Relaxed point defects in MoSeTe (P63mc)

Each is one defect in a periodic cell, named by the atoms that it adds and removes. Nearby atoms may have rearranged, and its site needn't be the most stable one. Unless it was free, the lattice is the bulk crystal's, which may come from another functional.

Se in place of one Mo atom (Mo17Se19Te18, charge +1, atomic moments summing to 0.8 μB), relaxed in r2SCAN+rVV10:
54
Lattice="10.2662 0 0 5.1331 8.8908 0 0 0 13.589" pbc="T T T"
Se 1.88 0.753 1.669
Se 10.146 4.227 1.672
Se 5.141 0.955 1.781
Se 3.401 3.942 1.787
Se 6.825 3.92 1.831
Se 5.093 6.907 1.829
Se 8.606 6.95 1.756
Se 11.953 6.943 1.788
Se 8.581 1.001 2.101
Se 11.019 2.419 3.217
Mo 3.457 1.913 3.384
Mo 6.731 1.942 3.449
Mo 5.104 4.916 3.402
Mo 8.486 5.044 3.388
Mo 11.934 4.999 3.386
Mo 6.897 7.788 3.384
Mo 10.266 7.908 3.447
Mo 13.609 7.819 3.451
Te 1.703 0.856 5.241
Te 3.372 3.924 5.25
Te 10.147 4.015 5.248
Te 6.811 3.946 5.264
Te 5.114 6.882 5.264
Te 8.562 6.922 5.328
Te 8.431 0.915 5.35
Te 5.077 0.977 5.359
Te 11.939 6.873 5.354
Se 3.411 1.974 8.573
Se 6.847 1.972 8.575
Se 10.263 1.973 8.576
Se 5.128 4.936 8.572
Se 8.554 4.931 8.576
Se 11.968 4.93 8.574
Se 6.837 7.905 8.574
Se 10.263 7.904 8.575
Se 13.686 7.908 8.573
Mo 1.708 0.992 10.179
Mo 5.135 0.994 10.169
Mo 8.556 0.99 10.175
Mo 6.843 3.949 10.171
Mo 10.267 3.947 10.179
Mo 3.422 3.952 10.169
Mo 5.131 6.916 10.17
Mo 8.555 6.917 10.166
Mo 11.981 6.917 10.166
Te 3.423 1.977 12.025
Te 6.844 1.971 12.035
Te 10.26 1.972 12.04
Te 5.13 4.936 12.028
Te 8.545 4.938 12.02
Te 11.979 4.94 12.024
Te 6.839 7.893 12.021
Te 10.266 7.902 12.019
Te 13.684 7.904 12.032

Se in place of one Mo atom (Mo17Se19Te18, charge -1, atomic moments summing to 0.8 μB), relaxed in r2SCAN+rVV10:
54
Lattice="10.2662 0 0 5.1331 8.8908 0 0 0 13.589" pbc="T T T"
Se 1.967 0.948 1.636
Se 5.156 0.963 1.718
Se 8.335 0.952 1.653
Se 11.949 6.928 1.741
Se 3.384 3.96 1.793
Se 6.827 3.98 1.78
Se 5.122 6.93 1.774
Se 8.58 6.912 1.78
Se 10.251 3.983 1.852
Se 10.294 1.074 3.273
Mo 3.537 1.944 3.356
Mo 6.738 1.987 3.357
Mo 5.104 4.962 3.366
Mo 8.547 4.976 3.366
Mo 11.928 5.021 3.37
Mo 6.912 7.923 3.356
Mo 10.289 7.91 3.399
Mo 13.593 7.894 3.366
Te 3.382 3.965 5.198
Te 6.828 3.986 5.212
Te 5.129 6.942 5.214
Te 8.564 6.904 5.237
Te 1.839 0.979 5.296
Te 5.15 0.979 5.292
Te 8.46 1.005 5.279
Te 10.243 4.034 5.294
Te 11.963 6.912 5.287
Se 3.423 1.978 8.618
Se 6.852 1.979 8.618
Se 10.271 1.979 8.62
Se 5.132 4.939 8.61
Se 8.559 4.938 8.615
Se 11.975 4.937 8.614
Se 6.847 7.902 8.616
Se 10.267 7.9 8.614
Se 13.691 7.906 8.614
Mo 1.718 0.991 10.222
Mo 5.14 0.99 10.213
Mo 8.564 0.992 10.221
Mo 3.425 3.959 10.219
Mo 6.848 3.961 10.219
Mo 10.27 3.957 10.224
Mo 5.137 6.913 10.213
Mo 8.56 6.912 10.219
Mo 11.983 6.914 10.215
Te 3.431 1.978 12.07
Te 6.846 1.98 12.068
Te 10.27 1.975 12.083
Te 5.133 4.94 12.079
Te 8.559 4.936 12.086
Te 11.976 4.939 12.084
Te 6.844 7.895 12.07
Te 10.27 7.9 12.069
Te 13.692 7.897 12.069

Te in place of one Mo atom (Mo17Se18Te19, charge +2), relaxed in r2SCAN+rVV10:
54
Lattice="10.2662 0 0 5.1331 8.8908 0 0 0 13.589" pbc="T T T"
Se 1.92 0.82 1.745
Se 10.243 4.282 1.728
Se 8.347 0.844 1.762
Se 5.138 0.964 1.774
Se 11.948 6.957 1.799
Se 3.386 3.928 1.885
Se 6.88 3.941 1.911
Se 5.136 6.861 1.876
Se 8.597 6.967 1.858
Te 10.305 2.042 3.109
Mo 3.553 1.912 3.478
Mo 6.696 1.917 3.482
Mo 5.115 4.887 3.466
Mo 8.553 5.069 3.476
Mo 12.014 5.076 3.463
Mo 6.876 7.833 3.459
Mo 13.624 7.777 3.459
Mo 10.3 7.962 3.501
Te 1.728 0.932 5.291
Te 8.512 0.949 5.285
Te 3.379 3.93 5.314
Te 6.87 3.947 5.309
Te 10.252 4.085 5.333
Te 5.134 6.878 5.309
Te 5.13 0.997 5.435
Te 11.979 6.94 5.411
Te 8.576 6.963 5.383
Se 3.405 1.964 8.546
Se 6.857 1.961 8.541
Se 5.129 4.934 8.543
Se 8.566 4.926 8.545
Se 11.967 4.927 8.546
Se 6.839 7.915 8.548
Se 10.268 7.904 8.55
Se 13.689 7.913 8.547
Se 10.264 1.971 8.556
Mo 1.708 0.993 10.148
Mo 5.138 0.994 10.125
Mo 8.562 0.99 10.145
Mo 3.424 3.949 10.123
Mo 6.85 3.949 10.119
Mo 10.271 3.95 10.144
Mo 5.136 6.918 10.124
Mo 8.557 6.917 10.12
Mo 11.985 6.916 10.124
Te 3.427 1.979 11.995
Te 6.84 1.98 11.994
Te 10.264 1.977 12.015
Te 5.135 4.935 11.987
Te 8.545 4.943 11.987
Te 11.987 4.942 11.991
Te 6.843 7.892 11.994
Te 10.267 7.901 11.982
Te 13.691 7.893 11.996

Te in place of one Mo atom (Mo17Se18Te19, charge -2), relaxed in r2SCAN+rVV10:
54
Lattice="10.2662 0 0 5.1331 8.8908 0 0 0 13.589" pbc="T T T"
Se 1.882 0.875 1.679
Se 8.376 0.879 1.658
Se 5.143 0.969 1.709
Se 10.26 4.179 1.673
Se 11.964 6.943 1.723
Se 3.394 3.937 1.789
Se 6.848 3.954 1.794
Se 5.135 6.906 1.797
Se 8.585 6.938 1.763
Te 10.258 2.005 3.225
Mo 3.533 1.939 3.37
Mo 6.732 1.961 3.368
Mo 5.113 4.92 3.371
Mo 8.547 5.019 3.368
Mo 11.992 5.049 3.372
Mo 6.902 7.848 3.366
Mo 13.627 7.816 3.372
Mo 10.287 7.923 3.399
Te 3.392 3.935 5.217
Te 6.855 3.951 5.211
Te 5.138 6.913 5.213
Te 1.821 0.919 5.297
Te 8.426 0.912 5.34
Te 5.146 0.989 5.303
Te 10.264 4.085 5.305
Te 8.568 6.928 5.253
Te 11.982 6.929 5.295
Se 3.421 1.974 8.614
Se 6.847 1.975 8.615
Se 10.267 1.977 8.616
Se 5.132 4.939 8.601
Se 8.557 4.937 8.612
Se 11.976 4.937 8.612
Se 6.842 7.9 8.611
Se 10.265 7.905 8.611
Se 13.692 7.906 8.611
Mo 1.715 0.988 10.218
Mo 5.136 0.993 10.217
Mo 8.56 0.991 10.219
Mo 3.429 3.954 10.213
Mo 6.843 3.956 10.212
Mo 10.269 3.956 10.222
Mo 5.136 6.91 10.214
Mo 8.557 6.916 10.213
Mo 11.983 6.918 10.21
Te 3.424 1.977 12.073
Te 6.845 1.979 12.075
Te 10.268 1.974 12.08
Te 5.135 4.936 12.082
Te 8.546 4.939 12.071
Te 11.985 4.942 12.069
Te 6.842 7.895 12.072
Te 10.269 7.901 12.07
Te 13.691 7.899 12.071

Te in place of one Mo atom (Mo17Se18Te19, charge +1, atomic moments summing to 0.9 μB), relaxed in r2SCAN+rVV10:
54
Lattice="10.2662 0 0 5.1331 8.8908 0 0 0 13.589" pbc="T T T"
Se 1.949 0.715 1.609
Se 10.151 4.309 1.612
Se 8.609 6.953 1.741
Se 5.148 0.955 1.781
Se 3.411 3.948 1.777
Se 6.832 3.92 1.848
Se 5.097 6.91 1.842
Se 11.952 6.952 1.788
Se 8.516 0.96 2.026
Te 10.854 2.325 3.126
Mo 3.478 1.937 3.377
Mo 5.104 4.919 3.406
Mo 11.966 5.007 3.377
Mo 8.486 5.078 3.391
Mo 6.92 7.767 3.388
Mo 6.723 1.932 3.459
Mo 13.598 7.819 3.453
Mo 10.257 7.908 3.454
Te 1.756 0.834 5.265
Te 3.373 3.926 5.252
Te 6.822 3.947 5.265
Te 10.161 4.074 5.273
Te 5.115 6.888 5.266
Te 8.563 6.923 5.346
Te 8.396 0.895 5.387
Te 5.079 0.98 5.369
Te 11.943 6.882 5.361
Se 3.412 1.973 8.579
Se 6.845 1.974 8.581
Se 10.264 1.973 8.581
Se 5.13 4.936 8.575
Se 8.555 4.931 8.58
Se 11.969 4.93 8.579
Se 6.838 7.903 8.58
Se 10.266 7.905 8.578
Se 13.688 7.904 8.58
Mo 1.708 0.99 10.185
Mo 5.136 0.993 10.176
Mo 8.557 0.991 10.181
Mo 6.841 3.949 10.178
Mo 10.267 3.947 10.185
Mo 3.424 3.953 10.174
Mo 5.131 6.912 10.178
Mo 8.557 6.916 10.172
Mo 11.981 6.918 10.174
Te 3.425 1.978 12.027
Te 6.844 1.972 12.041
Te 10.261 1.972 12.046
Te 5.13 4.936 12.035
Te 8.542 4.939 12.021
Te 11.981 4.941 12.025
Te 6.84 7.891 12.023
Te 10.267 7.902 12.024
Te 13.685 7.904 12.036

Te in place of one Mo atom (Mo17Se18Te19, charge -1, atomic moments summing to 0.8 μB), loosely relaxed in r2SCAN+rVV10:
54
Lattice="10.2662 0 0 5.1331 8.8908 0 0 0 13.589" pbc="T T T"
Se 10.33 4.24 1.607
Se 8.375 0.806 1.66
Se 5.146 0.959 1.722
Se 11.957 6.925 1.734
Se 1.819 0.898 1.768
Se 3.414 3.934 1.801
Se 6.865 3.935 1.796
Se 5.147 6.903 1.81
Se 8.6 6.907 1.792
Te 9.906 2.28 3.265
Mo 3.528 1.931 3.372
Mo 6.758 1.929 3.379
Mo 5.136 4.909 3.38
Mo 8.602 4.961 3.384
Mo 12.005 5.032 3.389
Mo 13.605 7.787 3.382
Mo 6.925 7.863 3.361
Mo 10.298 7.916 3.411
Te 1.777 0.922 5.219
Te 3.416 3.921 5.221
Te 6.871 3.93 5.229
Te 5.162 6.906 5.212
Te 8.573 6.913 5.248
Te 8.432 0.876 5.347
Te 5.135 0.979 5.307
Te 11.973 6.916 5.317
Te 10.304 4.133 5.405
Se 3.424 1.972 8.603
Se 6.848 1.975 8.604
Se 10.273 1.973 8.607
Se 5.137 4.94 8.596
Se 8.558 4.939 8.605
Se 11.986 4.936 8.605
Se 6.847 7.905 8.601
Se 10.267 7.907 8.601
Se 13.698 7.905 8.603
Mo 1.72 0.988 10.211
Mo 5.137 0.993 10.207
Mo 8.563 0.991 10.207
Mo 3.437 3.949 10.204
Mo 6.847 3.954 10.201
Mo 10.274 3.954 10.207
Mo 5.145 6.913 10.205
Mo 8.558 6.921 10.202
Mo 11.986 6.921 10.198
Te 11.992 4.942 12.047
Te 3.426 1.974 12.07
Te 6.847 1.978 12.06
Te 10.27 1.976 12.068
Te 5.14 4.937 12.067
Te 8.551 4.94 12.053
Te 6.85 7.9 12.071
Te 10.271 7.901 12.057
Te 13.695 7.899 12.056

Mo in place of one Se atom (Mo19Se17Te18, charge -2, atomic moments summing to 1.7 μB), relaxed in r2SCAN+rVV10:
54
Lattice="10.2662 0 0 5.1331 8.8908 0 0 0 13.589" pbc="T T T"
Se 1.682 0.972 1.833
Se 5.1 0.972 1.833
Se 8.526 0.969 1.834
Se 3.385 3.93 1.847
Se 6.805 3.93 1.835
Se 10.24 3.933 1.832
Se 5.096 6.893 1.837
Se 8.524 6.895 1.843
Se 11.947 6.893 1.833
Mo 3.384 1.949 3.448
Mo 6.808 1.956 3.439
Mo 10.236 1.956 3.433
Mo 5.097 4.918 3.441
Mo 8.519 4.904 3.435
Mo 11.939 4.918 3.449
Mo 6.799 7.888 3.438
Mo 10.24 7.885 3.436
Mo 13.652 7.876 3.44
Te 1.658 0.977 5.317
Te 5.107 0.965 5.3
Te 8.528 0.971 5.307
Te 3.395 3.934 5.305
Te 6.807 3.93 5.299
Te 10.231 3.912 5.314
Te 5.098 6.894 5.299
Te 8.527 6.896 5.28
Te 11.942 6.901 5.303
Se 3.389 1.949 8.466
Se 6.916 2.008 8.51
Se 11.943 4.911 8.469
Se 5.167 4.955 8.546
Se 8.495 4.976 8.496
Se 6.853 7.826 8.497
Se 13.758 7.944 8.506
Se 10.225 7.871 8.595
Mo 10.97 2.385 8.836
Mo 5.148 1.018 10.113
Mo 8.639 1.031 10.065
Mo 3.435 3.95 10.056
Mo 6.894 3.975 10.149
Mo 5.18 6.943 10.146
Mo 12.021 6.908 10.111
Mo 1.842 0.726 10.208
Mo 10.106 4.194 10.211
Mo 8.468 6.86 10.208
Te 10.362 2.026 11.845
Te 10.288 7.905 11.949
Te 6.898 1.949 11.952
Te 3.465 1.988 11.986
Te 5.101 4.917 11.96
Te 12.018 4.96 11.984
Te 13.697 7.958 11.951
Te 8.465 4.955 12.162
Te 6.816 7.812 12.158

Mo in place of one Se atom (Mo19Se17Te18, charge +1, atomic moments summing to 0.8 μB), relaxed in r2SCAN+rVV10:
54
Lattice="10.2662 0 0 5.1331 8.8908 0 0 0 13.589" pbc="T T T"
Se 1.717 0.995 1.795
Se 5.133 0.999 1.8
Se 8.55 0.994 1.797
Se 3.421 3.962 1.799
Se 6.842 3.962 1.8
Se 10.267 3.968 1.795
Se 5.131 6.923 1.8
Se 8.551 6.924 1.801
Se 11.98 6.926 1.8
Mo 3.418 1.984 3.402
Mo 6.841 1.985 3.403
Mo 10.264 1.983 3.383
Mo 5.128 4.945 3.401
Mo 8.549 4.943 3.401
Mo 11.975 4.945 3.402
Mo 6.835 7.91 3.402
Mo 10.263 7.909 3.399
Mo 13.687 7.909 3.405
Te 1.697 1.007 5.251
Te 5.133 0.997 5.253
Te 8.571 1.007 5.254
Te 10.266 3.948 5.252
Te 3.422 3.963 5.255
Te 6.841 3.962 5.256
Te 5.133 6.92 5.257
Te 8.554 6.925 5.252
Te 11.976 6.925 5.255
Se 3.405 1.976 8.539
Se 6.839 1.977 8.541
Se 8.541 4.916 8.529
Se 11.968 4.931 8.537
Se 6.811 7.912 8.53
Se 10.249 7.898 8.539
Se 13.688 7.906 8.538
Mo 10.248 1.965 8.584
Se 5.119 4.937 8.55
Mo 1.697 0.984 10.134
Mo 5.123 0.979 10.15
Mo 8.551 0.987 10.142
Mo 10.254 3.947 10.126
Mo 6.832 3.955 10.149
Mo 8.551 6.92 10.148
Mo 11.961 6.923 10.149
Mo 3.415 3.953 10.152
Mo 5.124 6.913 10.151
Te 3.412 1.982 12.025
Te 6.825 1.985 12.027
Te 10.256 1.974 12.029
Te 5.12 4.935 12.014
Te 8.531 4.941 12.021
Te 11.973 4.935 12.023
Te 6.83 7.882 12.026
Te 10.252 7.9 12.006
Te 13.681 7.884 12.029

Mo in place of one Se atom (Mo19Se17Te18, charge -1, atomic moments summing to 0.8 μB), loosely relaxed in r2SCAN+rVV10:
54
Lattice="10.2662 0 0 5.1331 8.8908 0 0 0 13.589" pbc="T T T"
Se 1.684 0.97 1.825
Se 5.099 0.972 1.829
Se 8.52 0.967 1.825
Se 3.385 3.93 1.844
Se 6.804 3.932 1.831
Se 10.238 3.936 1.826
Se 5.095 6.89 1.832
Se 8.524 6.896 1.836
Se 11.948 6.892 1.828
Mo 3.384 1.947 3.444
Mo 6.806 1.955 3.434
Mo 10.233 1.953 3.418
Mo 5.096 4.916 3.441
Mo 8.518 4.908 3.431
Mo 11.937 4.919 3.444
Mo 6.8 7.883 3.431
Mo 10.24 7.884 3.43
Mo 13.652 7.877 3.435
Te 1.657 0.973 5.294
Te 5.107 0.965 5.294
Te 8.53 0.972 5.286
Te 3.389 3.931 5.297
Te 6.812 3.93 5.293
Te 10.229 3.913 5.294
Te 5.099 6.895 5.293
Te 8.526 6.897 5.276
Te 11.944 6.9 5.297
Se 3.397 1.944 8.469
Se 6.913 2.006 8.521
Se 5.15 4.945 8.536
Se 11.942 4.924 8.47
Se 8.499 4.987 8.514
Se 6.861 7.821 8.515
Se 13.752 7.94 8.519
Se 10.236 7.88 8.579
Mo 10.981 2.388 8.849
Mo 5.148 0.996 10.126
Mo 8.657 1.042 10.07
Mo 3.418 3.944 10.063
Mo 6.873 3.983 10.15
Mo 5.174 6.918 10.149
Mo 11.998 6.918 10.125
Mo 1.835 0.735 10.215
Mo 10.115 4.182 10.218
Mo 8.514 6.887 10.217
Te 6.904 1.953 11.949
Te 10.361 2.026 11.876
Te 13.702 7.96 11.95
Te 3.461 1.985 11.993
Te 5.093 4.911 11.967
Te 12.014 4.96 11.994
Te 10.301 7.915 11.988
Te 8.464 4.959 12.157
Te 6.818 7.806 12.154

Mo in place of one Te atom (Mo19Se18Te17, charge +2), relaxed in r2SCAN+rVV10:
54
Lattice="10.2662 0 0 5.1331 8.8908 0 0 0 13.589" pbc="T T T"
Se 1.688 1.022 1.751
Se 5.135 1.009 1.752
Se 8.586 1.023 1.75
Se 10.27 3.95 1.758
Se 3.421 3.969 1.757
Se 6.848 3.97 1.756
Se 5.134 6.934 1.754
Se 8.553 6.931 1.755
Se 11.982 6.931 1.753
Mo 3.415 1.99 3.346
Mo 6.848 1.989 3.343
Mo 5.129 4.953 3.349
Mo 11.973 4.953 3.35
Mo 6.838 7.922 3.347
Mo 10.264 7.92 3.346
Mo 13.689 7.923 3.345
Mo 10.266 1.995 3.381
Mo 8.555 4.951 3.35
Te 1.722 1.002 5.215
Te 5.136 1.008 5.204
Te 8.547 1.002 5.214
Te 3.422 3.968 5.208
Te 6.846 3.968 5.207
Te 10.268 3.984 5.219
Te 5.133 6.935 5.206
Te 8.557 6.936 5.205
Te 11.98 6.937 5.205
Se 10.27 1.95 8.444
Se 5.136 4.919 8.646
Se 3.43 1.976 8.679
Se 6.832 1.984 8.674
Se 8.542 4.918 8.692
Se 11.99 4.906 8.692
Se 13.703 7.849 8.673
Se 6.839 7.854 8.682
Se 10.26 7.873 8.67
Mo 1.581 1.038 10.231
Mo 8.686 1.035 10.207
Mo 5.139 0.955 10.262
Mo 10.266 3.754 10.257
Mo 3.463 3.955 10.269
Mo 6.816 3.964 10.27
Mo 5.142 6.852 10.267
Mo 8.57 6.9 10.289
Mo 11.971 6.902 10.27
Mo 10.243 1.891 11.941
Te 3.376 1.96 12.11
Te 6.905 1.963 12.105
Te 8.577 4.855 12.141
Te 11.96 4.865 12.122
Te 6.8 7.93 12.137
Te 13.729 7.927 12.115
Te 5.127 4.911 12.181
Te 10.276 7.888 12.153

Mo in place of one Te atom (Mo19Se18Te17, charge +1, atomic moments summing to 0.9 μB), loosely relaxed in r2SCAN+rVV10:
54
Lattice="10.2662 0 0 5.1331 8.8908 0 0 0 13.589" pbc="T T T"
Se 1.689 1.016 1.767
Se 5.135 1.003 1.765
Se 8.584 1.017 1.766
Se 10.269 3.944 1.771
Se 3.419 3.962 1.768
Se 6.848 3.963 1.767
Se 5.133 6.93 1.766
Se 8.555 6.927 1.766
Se 11.981 6.929 1.767
Mo 3.417 1.984 3.362
Mo 6.847 1.984 3.36
Mo 10.266 1.989 3.396
Mo 5.129 4.948 3.363
Mo 8.555 4.946 3.365
Mo 11.973 4.949 3.364
Mo 6.839 7.916 3.362
Mo 10.264 7.915 3.363
Mo 13.689 7.917 3.361
Te 1.722 0.995 5.23
Te 5.136 1.003 5.221
Te 8.547 0.996 5.229
Te 3.421 3.963 5.221
Te 6.846 3.963 5.22
Te 10.268 3.979 5.233
Te 5.134 6.928 5.22
Te 8.556 6.93 5.22
Te 11.98 6.931 5.221
Se 10.267 1.958 8.448
Se 5.135 4.918 8.62
Se 3.427 1.973 8.664
Se 6.836 1.974 8.67
Se 8.545 4.922 8.667
Se 11.987 4.917 8.67
Se 6.839 7.865 8.661
Se 10.258 7.879 8.658
Se 13.696 7.863 8.668
Mo 1.584 1.033 10.205
Mo 5.137 0.96 10.247
Mo 8.71 1.051 10.211
Mo 10.263 3.789 10.222
Mo 3.455 3.955 10.252
Mo 6.81 3.962 10.257
Mo 5.136 6.847 10.255
Mo 8.567 6.905 10.276
Mo 11.969 6.907 10.254
Mo 10.271 1.918 11.999
Te 3.366 1.963 12.091
Te 6.913 1.97 12.085
Te 8.58 4.849 12.118
Te 11.954 4.868 12.101
Te 6.788 7.94 12.113
Te 10.274 7.893 12.134
Te 13.736 7.931 12.091
Te 5.124 4.912 12.156

Mo in place of one Te atom (Mo19Se18Te17, charge -1, atomic moments summing to 0.8 μB), loosely relaxed in r2SCAN+rVV10:
54
Lattice="10.2662 0 0 5.1331 8.8908 0 0 0 13.589" pbc="T T T"
Se 1.68 0.967 1.823
Se 5.115 0.964 1.818
Se 8.545 0.969 1.826
Se 3.393 3.922 1.819
Se 6.826 3.923 1.821
Se 10.244 3.914 1.822
Se 5.11 6.894 1.821
Se 8.537 6.89 1.828
Se 11.959 6.895 1.821
Mo 3.398 1.941 3.423
Mo 6.823 1.944 3.424
Mo 10.245 1.949 3.44
Mo 5.107 4.909 3.414
Mo 8.533 4.905 3.426
Mo 11.947 4.913 3.423
Mo 6.817 7.877 3.425
Mo 10.248 7.881 3.422
Mo 13.665 7.879 3.424
Te 1.695 0.96 5.291
Te 5.115 0.963 5.286
Te 8.536 0.963 5.296
Te 3.399 3.925 5.273
Te 6.816 3.924 5.275
Te 10.248 3.93 5.292
Te 5.108 6.882 5.277
Te 8.541 6.894 5.274
Te 11.958 6.893 5.285
Se 8.415 4.989 8.47
Se 6.814 7.763 8.47
Se 3.456 1.988 8.592
Se 6.874 1.975 8.643
Se 5.085 4.918 8.637
Se 12.013 4.979 8.589
Se 10.264 7.906 8.634
Se 13.701 7.944 8.641
Se 10.36 2.035 8.682
Mo 1.84 0.747 10.104
Mo 10.13 4.199 10.094
Mo 5.132 1.007 10.217
Mo 8.646 1.05 10.224
Mo 6.839 3.986 10.218
Mo 5.156 6.905 10.22
Mo 8.487 6.882 10.178
Mo 11.996 6.919 10.217
Mo 3.412 3.952 10.266
Mo 10.891 2.342 11.434
Te 10.244 7.893 12.033
Te 3.382 1.95 12.122
Te 6.932 1.99 12.072
Te 5.126 4.938 12.092
Te 8.527 4.931 12.095
Te 11.935 4.927 12.118
Te 6.821 7.88 12.102
Te 13.743 7.985 12.073
